Relaxed structures: CaI2 on MoSeTe

In the stack, the two sheets are strained by up to about 3% to share a cell.

The stack (Ca4I8Mo7Se7Te7), relaxed in r2SCAN+rVV10:
33
Lattice="9.0107 0 0 -4.5053 7.8035 0 0 0 24.9444" pbc="T T F"
Se 3.864 0.746 6.994
Se 0.645 1.857 6.995
Se 6.434 2.974 6.994
Se 3.218 4.086 6.996
Se 0.001 5.202 6.989
Se -3.22 6.317 6.993
Se 2.575 7.432 6.994
Mo 0 0.001 8.608
Mo 5.795 1.115 8.608
Mo 2.575 2.229 8.611
Mo -0.645 3.342 8.602
Mo 5.147 4.46 8.609
Mo 1.933 5.573 8.604
Mo -1.287 6.691 8.599
Te 3.867 0.739 10.467
Te 0.64 1.859 10.471
Te 6.435 2.977 10.468
Te 3.216 4.087 10.473
Te -0.003 5.201 10.45
Te -3.213 6.322 10.464
Te 2.575 7.428 10.47
I 2.56 1.473 14.397
I 7.069 1.47 14.396
I 0.314 5.375 14.415
I 4.813 5.368 14.398
Ca 0.309 0.17 16.173
Ca 4.815 0.171 16.174
Ca -1.945 4.071 16.174
Ca 2.562 4.071 16.175
I 0.309 2.77 17.935
I 4.816 2.771 17.935
I -1.943 6.673 17.934
I 2.563 6.673 17.935
